Relaxed surfaces of AuPd3 (Pm-3m)

Miller indices refer to the conventional cell with roughly a = 4.0 Å. A slab's termination, or an adsorbate's site, needn't be the most stable one. Unless it was free, the lattice is the bulk crystal's, which may come from another functional.

A (111) slab with O added as an adsorbate (Au12OPd36), relaxed in RPBE with the first 24 atoms held:
49
Lattice="8.5582 4.9411 0 0 9.8821 0 0 0 21.2677" pbc="T T F"
Au 0 0 5.829
Au 2.853 4.941 5.829
Au 5.705 9.882 5.829
Pd 1.434 2.466 5.914
Pd 4.272 2.466 5.914
Pd 0 4.95 5.914
Pd 5.705 4.95 5.914
Pd 1.419 7.407 5.914
Pd 4.287 7.407 5.914
Pd 7.124 7.407 5.914
Pd 2.853 9.891 5.914
Pd 7.139 12.348 5.914
Pd 1.423 0.822 8.226
Au 0 3.294 8.222
Pd 2.853 3.298 8.226
Au 5.705 3.294 8.222
Pd 1.43 5.763 8.226
Pd 4.276 5.763 8.226
Pd 7.135 5.763 8.226
Pd 0 8.239 8.226
Au 2.853 8.235 8.222
Pd 5.705 8.239 8.226
Pd 4.283 10.704 8.226
Pd 7.128 10.704 8.226
Pd 0.001 1.644 10.539
Pd 1.428 4.12 10.539
Pd 2.851 6.586 10.539
Pd 1.425 9.061 10.539
Pd 4.282 9.059 10.539
Pd 7.129 9.059 10.539
Au 2.865 1.654 10.571
Pd 4.282 4.116 10.559
Pd 7.129 4.116 10.559
Au 5.706 6.574 10.571
Pd 5.705 11.532 10.559
Au 8.546 11.536 10.571
Au 0.021 0.012 12.925
Pd 1.405 2.471 12.855
Pd 0.011 4.922 12.855
Au 2.832 4.953 12.925
Pd 1.448 7.412 12.855
Pd 4.268 7.43 12.855
Pd 7.144 7.43 12.855
Pd 2.843 9.863 12.855
Au 5.706 9.858 12.925
Pd 4.211 2.432 12.974
Pd 5.706 5.019 12.974
Pd 7.2 12.314 12.974
O 5.706 3.294 13.992

A (111) slab with O added as an adsorbate (Au12OPd36), relaxed in RPBE with the first 24 atoms held:
49
Lattice="8.5582 4.9411 0 0 9.8821 0 0 0 21.2677" pbc="T T F"
Au 0 0 5.829
Au 2.853 4.941 5.829
Au 5.705 9.882 5.829
Pd 1.434 2.466 5.914
Pd 4.272 2.466 5.914
Pd 0 4.95 5.914
Pd 5.705 4.95 5.914
Pd 1.419 7.407 5.914
Pd 4.287 7.407 5.914
Pd 7.124 7.407 5.914
Pd 2.853 9.891 5.914
Pd 7.139 12.348 5.914
Pd 1.423 0.822 8.226
Au 0 3.294 8.222
Pd 2.853 3.298 8.226
Au 5.705 3.294 8.222
Pd 1.43 5.763 8.226
Pd 4.276 5.763 8.226
Pd 7.135 5.763 8.226
Pd 0 8.239 8.226
Au 2.853 8.235 8.222
Pd 5.705 8.239 8.226
Pd 4.283 10.704 8.226
Pd 7.128 10.704 8.226
Pd 0 1.636 10.534
Au 2.853 1.647 10.546
Pd 4.269 4.123 10.534
Au 5.705 6.588 10.546
Pd 4.289 9.064 10.534
Pd 1.415 4.12 10.559
Au 0 6.588 10.56
Pd 2.845 6.597 10.559
Pd 1.43 9.048 10.559
Pd 7.143 9.061 10.559
Pd 5.713 11.538 10.559
Pd 7.128 13.989 10.559
Au 0 0.036 12.922
Pd 1.425 2.474 12.856
Au 2.884 4.923 12.922
Pd 5.708 4.938 12.856
Pd 4.275 7.411 12.856
Pd 7.133 7.415 12.856
Pd 2.85 9.879 12.856
Au 5.674 9.864 12.922
Pd 4.283 12.352 12.856
Pd 0 4.887 12.976
Pd 1.473 7.438 12.976
Pd 7.085 12.38 12.976
O 0 6.588 14.045
